Relaxed surfaces of MgTi4N5 (Immm)

Miller indices refer to the conventional cell with roughly a = 3.0 Å, b = 4.2 Å, c = 15.1 Å. A slab's termination, or an adsorbate's site, needn't be the most stable one. Unless it was free, the lattice is the bulk crystal's, which may come from another functional.

A (010) slab (5 Mg, 25 N and 20 Ti atoms), relaxed in r2SCAN:
50
Lattice="3.0016 0 0 0 15.0247 0 0 0 23.1412" pbc="T T F"
Mg 0 0 7.261
N 1.501 1.62 7.33
N 1.501 4.538 7.315
N 1.501 7.512 7.308
N 1.501 10.487 7.315
N 1.501 13.405 7.33
Ti 0 3.028 7.465
Ti 0 6.019 7.484
Ti 0 9.005 7.484
Ti 0 11.996 7.465
N 0 0 9.431
N 0 2.989 9.448
N 0 5.974 9.44
N 0 9.05 9.44
N 0 12.036 9.448
Ti 1.501 1.466 9.451
Ti 1.501 4.482 9.487
Mg 1.501 7.512 9.488
Ti 1.501 10.543 9.487
Ti 1.501 13.559 9.451
Mg 0 0 11.571
N 1.501 1.546 11.571
Ti 0 3.026 11.571
N 1.501 4.517 11.571
Ti 0 6.006 11.571
N 1.501 7.512 11.571
Ti 0 9.019 11.571
N 1.501 10.508 11.571
Ti 0 11.998 11.571
N 1.501 13.479 11.571
N 0 0 13.71
Ti 1.501 1.466 13.691
N 0 2.989 13.694
Ti 1.501 4.482 13.655
N 0 5.974 13.702
Mg 1.501 7.512 13.653
N 0 9.05 13.702
Ti 1.501 10.543 13.655
N 0 12.036 13.694
Ti 1.501 13.559 13.691
Ti 0 3.028 15.676
Ti 0 6.019 15.657
Ti 0 9.005 15.657
Ti 0 11.996 15.676
N 1.501 1.62 15.811
N 1.501 4.538 15.826
N 1.501 7.512 15.833
N 1.501 10.487 15.826
N 1.501 13.405 15.811
Mg 0 0 15.88

A (010) slab with F added as an adsorbate (1 F, 10 Mg, 50 N and 40 Ti atoms), relaxed in r2SCAN with the first 60 atoms held:
101
Lattice="6.0031 0 0 0 15.0247 0 0 0 23.1412" pbc="T T F"
Mg 0 0 6.011
Mg 3.002 0 6.011
N 1.501 1.62 6.08
N 4.502 1.62 6.08
N 1.501 4.538 6.065
N 4.502 4.538 6.065
N 1.501 7.512 6.058
N 4.502 7.512 6.058
N 1.501 10.487 6.065
N 4.502 10.487 6.065
N 1.501 13.405 6.08
N 4.502 13.405 6.08
Ti 0 3.028 6.215
Ti 3.002 3.028 6.215
Ti 0 6.019 6.234
Ti 3.002 6.019 6.234
Ti 0 9.005 6.234
Ti 3.002 9.005 6.234
Ti 0 11.996 6.215
Ti 3.002 11.996 6.215
N 0 0 8.181
N 3.002 0 8.181
Ti 1.501 1.466 8.201
Ti 4.502 1.466 8.201
N 0 2.989 8.198
N 3.002 2.989 8.198
Ti 1.501 4.482 8.237
Ti 4.502 4.482 8.237
N 0 5.974 8.19
N 3.002 5.974 8.19
Mg 1.501 7.512 8.238
Mg 4.502 7.512 8.238
N 0 9.05 8.19
N 3.002 9.05 8.19
Ti 1.501 10.543 8.237
Ti 4.502 10.543 8.237
N 0 12.036 8.198
N 3.002 12.036 8.198
Ti 1.501 13.559 8.201
Ti 4.502 13.559 8.201
Mg 0 0 10.321
Mg 3.002 0 10.321
N 1.501 1.546 10.321
N 4.502 1.546 10.321
Ti 0 3.026 10.321
Ti 3.002 3.026 10.321
N 1.501 4.517 10.321
N 4.502 4.517 10.321
Ti 0 6.006 10.321
Ti 3.002 6.006 10.321
N 1.501 7.512 10.321
N 4.502 7.512 10.321
Ti 0 9.019 10.321
Ti 3.002 9.019 10.321
N 1.501 10.508 10.321
N 4.502 10.508 10.321
Ti 0 11.998 10.321
Ti 3.002 11.998 10.321
N 1.501 13.479 10.321
N 4.502 13.479 10.321
Ti 1.503 1.459 12.441
Ti 4.5 1.459 12.441
N 0 2.99 12.443
N 3.002 2.988 12.442
Ti 1.501 4.484 12.402
Ti 4.502 4.484 12.402
N 0 5.979 12.45
N 3.002 5.978 12.449
Mg 1.499 7.515 12.402
Mg 4.504 7.515 12.402
N 0 9.053 12.447
Ti 1.483 10.566 12.398
Ti 4.52 10.566 12.398
N 3.002 12.039 12.447
N 0 0 12.464
N 3.002 0 12.46
N 3.002 9.056 12.458
N 0 12.028 12.457
Ti 1.482 13.545 12.46
Ti 4.522 13.545 12.46
Ti 0 3.035 14.423
Ti 3.002 3.032 14.423
Ti 0 6.026 14.405
Ti 3.002 6.021 14.404
Ti 0 9.023 14.402
Ti 3.002 8.991 14.394
Ti 3.002 11.98 14.418
N 1.506 10.487 14.536
N 4.497 10.487 14.536
N 1.503 13.415 14.529
N 4.5 13.415 14.529
Mg 0 0.009 14.637
N 1.501 1.624 14.552
N 4.502 1.624 14.553
N 1.5 4.54 14.57
N 4.503 4.54 14.57
N 1.504 7.517 14.576
N 4.499 7.518 14.576
Mg 3.001 15.021 14.631
Ti 0.001 12.025 14.768
F 0 11.972 16.579

A (010) slab with F added as an adsorbate (1 F, 10 Mg, 50 N and 40 Ti atoms), relaxed in r2SCAN with the first 60 atoms held:
101
Lattice="6.0031 0 0 0 15.0247 0 0 0 23.1412" pbc="T T F"
Mg 0 0 6.011
Mg 3.002 0 6.011
N 1.501 1.62 6.08
N 4.502 1.62 6.08
N 1.501 4.538 6.065
N 4.502 4.538 6.065
N 1.501 7.512 6.058
N 4.502 7.512 6.058
N 1.501 10.487 6.065
N 4.502 10.487 6.065
N 1.501 13.405 6.08
N 4.502 13.405 6.08
Ti 0 3.028 6.215
Ti 3.002 3.028 6.215
Ti 0 6.019 6.234
Ti 3.002 6.019 6.234
Ti 0 9.005 6.234
Ti 3.002 9.005 6.234
Ti 0 11.996 6.215
Ti 3.002 11.996 6.215
N 0 0 8.181
N 3.002 0 8.181
Ti 1.501 1.466 8.201
Ti 4.502 1.466 8.201
N 0 2.989 8.198
N 3.002 2.989 8.198
Ti 1.501 4.482 8.237
Ti 4.502 4.482 8.237
N 0 5.974 8.19
N 3.002 5.974 8.19
Mg 1.501 7.512 8.238
Mg 4.502 7.512 8.238
N 0 9.05 8.19
N 3.002 9.05 8.19
Ti 1.501 10.543 8.237
Ti 4.502 10.543 8.237
N 0 12.036 8.198
N 3.002 12.036 8.198
Ti 1.501 13.559 8.201
Ti 4.502 13.559 8.201
Mg 0 0 10.321
Mg 3.002 0 10.321
N 1.501 1.546 10.321
N 4.502 1.546 10.321
Ti 0 3.026 10.321
Ti 3.002 3.026 10.321
N 1.501 4.517 10.321
N 4.502 4.517 10.321
Ti 0 6.006 10.321
Ti 3.002 6.006 10.321
N 1.501 7.512 10.321
N 4.502 7.512 10.321
Ti 0 9.019 10.321
Ti 3.002 9.019 10.321
N 1.501 10.508 10.321
N 4.502 10.508 10.321
Ti 0 11.998 10.321
Ti 3.002 11.998 10.321
N 1.501 13.479 10.321
N 4.502 13.479 10.321
N 0.006 3 12.44
N 2.994 3 12.44
Ti 1.501 4.499 12.384
Ti 4.502 4.496 12.391
N 0 5.983 12.446
N 3.001 5.983 12.446
Mg 1.501 7.512 12.397
Mg 4.502 7.512 12.398
N 0 9.042 12.446
N 3.002 9.042 12.446
Ti 1.501 10.525 12.384
Ti 4.502 10.529 12.39
N 0.006 12.025 12.44
N 2.995 12.025 12.44
N 0.002 0 12.489
N 2.999 0 12.488
Ti 1.5 1.434 12.489
Ti 4.502 1.442 12.478
Ti 1.5 13.591 12.489
Ti 4.502 13.583 12.478
N 4.502 1.729 14.444
Ti 0.002 3.055 14.413
Ti 2.999 3.055 14.413
Ti 3.002 6.031 14.4
Ti 6.002 6.031 14.401
Ti 0 8.993 14.401
Ti 3.002 8.994 14.401
Ti 0.002 11.97 14.413
Ti 2.999 11.971 14.413
N 4.502 13.296 14.445
N 1.501 1.648 14.582
N 1.501 4.559 14.559
N 4.502 4.557 14.563
N 1.501 7.512 14.573
N 4.502 7.512 14.581
N 1.501 10.465 14.559
N 4.502 10.467 14.563
N 1.501 13.376 14.582
Mg 3.093 0.001 14.914
Mg 5.912 0 14.915
F 4.503 0.002 16.343

A (105) slab (5 Mg, 25 N and 20 Ti atoms), relaxed in r2SCAN:
50
Lattice="4.2206 0 0 -2.1103 10.6181 0 0 0 23.2703" pbc="T T F"
Mg 2.11 2.102 7.3
N 0 6.389 7.333
N 0 10.536 7.301
N 0 2.11 7.397
N 2.11 4.317 7.362
N 2.11 8.509 7.396
Ti 0 4.255 7.51
Ti 2.11 6.405 7.508
Ti 0 8.515 7.505
Ti 2.11 10.612 7.534
N 0 0.011 9.482
Mg 2.11 0.05 9.534
Ti 0 2.174 9.471
N 0 4.244 9.494
Ti 2.11 4.226 9.511
Ti 0 6.336 9.504
N 2.11 6.384 9.491
N 0 8.475 9.464
N 2.11 2.178 9.558
Ti 2.11 8.501 9.567
N 0 2.129 11.642
Ti 0 4.244 11.562
N 2.11 4.271 11.628
N 0 6.355 11.613
Ti 2.11 6.386 11.616
Mg 0 8.509 11.635
N 2.11 8.509 11.635
Ti 0 0.014 11.655
N 2.11 0.044 11.657
Ti 2.11 2.156 11.708
N 0 4.221 13.712
Mg 0 6.349 13.737
Ti 2.11 8.517 13.704
N 0 0.015 13.779
Ti 2.11 0.063 13.766
Ti 0 2.174 13.76
N 2.11 2.156 13.777
Ti 2.11 4.225 13.8
N 2.11 6.389 13.788
N 0 8.543 13.806
Ti 2.11 6.406 15.736
Ti 2.11 2.144 15.761
Ti 0 8.502 15.766
Ti 2.11 10.613 15.763
N 2.11 0.011 15.938
N 0 2.082 15.908
N 2.11 4.29 15.873
N 2.11 8.509 15.874
Mg 0 4.298 15.97
N 0 6.481 15.969

A (105) slab with F added as an adsorbate (1 F, 10 Mg, 50 N and 40 Ti atoms), relaxed in r2SCAN with the first 60 atoms held:
101
Lattice="8.4412 0 0 -2.1103 10.6181 0 0 0 23.2703" pbc="T T F"
Mg 2.11 2.102 6.05
Mg 6.331 2.102 6.05
N 0 2.11 6.147
N 4.221 2.11 6.147
N 2.11 4.317 6.112
N 6.331 4.317 6.112
N 0 6.389 6.083
N 4.221 6.389 6.083
N 2.11 8.509 6.146
N 6.331 8.509 6.146
N 0 10.536 6.051
N 4.221 10.536 6.051
Ti 0 4.255 6.26
Ti 4.221 4.255 6.26
Ti 2.11 6.405 6.258
Ti 6.331 6.405 6.258
Ti 0 8.515 6.255
Ti 4.221 8.515 6.255
Ti 2.11 10.612 6.284
Ti 6.331 10.612 6.284
N 0 0.011 8.232
N 4.221 0.011 8.232
Ti 0 2.174 8.221
Ti 4.221 2.174 8.221
N 0 4.244 8.244
N 4.221 4.244 8.244
N 2.11 6.384 8.241
N 6.331 6.384 8.241
N 0 8.475 8.214
N 4.221 8.475 8.214
Mg 2.11 0.05 8.284
Mg 6.331 0.05 8.284
N 2.11 2.178 8.308
N 6.331 2.178 8.308
Ti 2.11 4.226 8.261
Ti 6.331 4.226 8.261
Ti 0 6.336 8.254
Ti 4.221 6.336 8.254
Ti 2.11 8.501 8.317
Ti 6.331 8.501 8.317
Ti 0 4.244 10.312
Ti 4.221 4.244 10.312
Ti 0 0.014 10.405
N 2.11 0.044 10.407
Ti 4.221 0.014 10.405
N 6.331 0.044 10.407
N 0 2.129 10.392
N 4.221 2.129 10.392
N 2.11 4.271 10.378
N 6.331 4.271 10.378
N 0 6.355 10.363
Ti 2.11 6.386 10.366
N 4.221 6.355 10.363
Ti 6.331 6.386 10.366
Mg 0 8.509 10.385
N 2.11 8.509 10.385
Mg 4.221 8.509 10.385
N 6.331 8.509 10.385
Ti 2.11 2.156 10.458
Ti 6.331 2.156 10.458
N 4.22 0.019 12.536
Ti 2.065 0.067 12.52
Ti 6.376 0.066 12.519
Ti 0.001 2.146 12.538
N 2.114 2.156 12.529
Ti 4.22 2.18 12.514
N 6.327 2.155 12.529
N 0 4.224 12.462
N 4.221 4.214 12.46
Mg 4.222 6.35 12.489
Mg -0.002 6.358 12.49
N 2.11 6.393 12.539
N 6.331 6.393 12.542
Ti 2.111 8.524 12.454
Ti 6.33 8.548 12.459
N 0 0.018 12.552
Ti 2.094 4.227 12.555
Ti 6.348 4.226 12.552
N 0.001 8.549 12.554
N 4.22 8.548 12.554
Ti 2.113 2.144 14.517
Ti 6.327 2.145 14.517
Ti 2.109 6.412 14.487
Ti 6.331 6.4 14.483
Ti -0.005 8.511 14.515
Ti 4.225 8.509 14.515
Ti 2.11 10.607 14.505
N -0.001 2.094 14.632
N 2.109 4.295 14.622
N 6.332 4.295 14.622
N 2.11 8.514 14.62
N 6.331 8.51 14.593
N 2.125 0.012 14.662
N 6.315 0.012 14.66
N 4.221 2.086 14.655
Mg 0.001 4.302 14.737
Mg 4.219 4.302 14.725
N -0.003 6.488 14.715
N 4.224 6.486 14.714
Ti 0 0.001 14.863
F 6.329 10.592 16.673

A (105) slab (10 Mg, 50 N and 40 Ti atoms), relaxed in r2SCAN with the first 60 atoms held:
100
Lattice="8.4412 0 0 -2.1103 10.6181 0 0 0 23.2703" pbc="T T F"
Mg 2.11 2.102 6.05
Mg 6.331 2.102 6.05
N 0 2.11 6.147
N 4.221 2.11 6.147
N 2.11 4.317 6.112
N 6.331 4.317 6.112
N 0 6.389 6.083
N 4.221 6.389 6.083
N 2.11 8.509 6.146
N 6.331 8.509 6.146
N 0 10.536 6.051
N 4.221 10.536 6.051
Ti 0 4.255 6.26
Ti 4.221 4.255 6.26
Ti 2.11 6.405 6.258
Ti 6.331 6.405 6.258
Ti 0 8.515 6.255
Ti 4.221 8.515 6.255
Ti 2.11 10.612 6.284
Ti 6.331 10.612 6.284
N 0 0.011 8.232
N 4.221 0.011 8.232
Ti 0 2.174 8.221
Ti 4.221 2.174 8.221
N 0 4.244 8.244
N 4.221 4.244 8.244
N 2.11 6.384 8.241
N 6.331 6.384 8.241
N 0 8.475 8.214
N 4.221 8.475 8.214
Mg 2.11 0.05 8.284
Mg 6.331 0.05 8.284
N 2.11 2.178 8.308
N 6.331 2.178 8.308
Ti 2.11 4.226 8.261
Ti 6.331 4.226 8.261
Ti 0 6.336 8.254
Ti 4.221 6.336 8.254
Ti 2.11 8.501 8.317
Ti 6.331 8.501 8.317
Ti 0 4.244 10.312
Ti 4.221 4.244 10.312
Ti 0 0.014 10.405
N 2.11 0.044 10.407
Ti 4.221 0.014 10.405
N 6.331 0.044 10.407
N 0 2.129 10.392
N 4.221 2.129 10.392
N 2.11 4.271 10.378
N 6.331 4.271 10.378
N 0 6.355 10.363
Ti 2.11 6.386 10.366
N 4.221 6.355 10.363
Ti 6.331 6.386 10.366
Mg 0 8.509 10.385
N 2.11 8.509 10.385
Mg 4.221 8.509 10.385
N 6.331 8.509 10.385
Ti 2.11 2.156 10.458
Ti 6.331 2.156 10.458
N 0 0.019 12.529
N 4.22 0.018 12.53
Ti 2.107 0.063 12.519
Ti 6.333 0.063 12.519
Ti 0.001 2.179 12.514
N 2.111 2.156 12.526
Ti 4.22 2.183 12.512
N 6.33 2.156 12.526
N -0.001 4.225 12.463
N 4.221 4.223 12.462
Mg 0 6.35 12.49
Mg 4.221 6.349 12.488
N 2.111 6.389 12.539
N 6.33 6.39 12.539
Ti 2.11 8.514 12.457
Ti 6.331 8.513 12.456
Ti 2.108 4.229 12.555
Ti 6.334 4.229 12.555
N 0 8.544 12.554
N 4.221 8.544 12.554
Ti 2.113 2.143 14.511
Ti 6.328 2.143 14.511
Ti 2.11 6.412 14.488
Ti 6.33 6.411 14.488
Ti 0 8.505 14.517
Ti 4.22 8.505 14.517
Ti 2.11 10.609 14.515
Ti 6.331 10.613 14.516
N 2.109 4.291 14.623
N 6.332 4.292 14.622
N 2.11 8.51 14.632
N 6.331 8.51 14.63
N 2.11 0.013 14.69
N 6.33 0.013 14.689
N 0 2.083 14.659
N 4.221 2.085 14.661
Mg 0 4.301 14.728
Mg 4.22 4.3 14.723
N 0 6.483 14.719
N 4.221 6.482 14.718
